Relaxed crystal structures

TiBeGe (Pnma), relaxed in r2SCAN:
{"group": "Pnma", "cell": {"a": 6.07, "b": 3.674, "c": 7.007}, "sites": [["Ti", "4c", -0.0017, 0.25, 0.1821], ["Be", "4c", 0.3008, 0.25, 0.9093], ["Ge", "4c", 0.2035, 0.25, 0.5933]]}
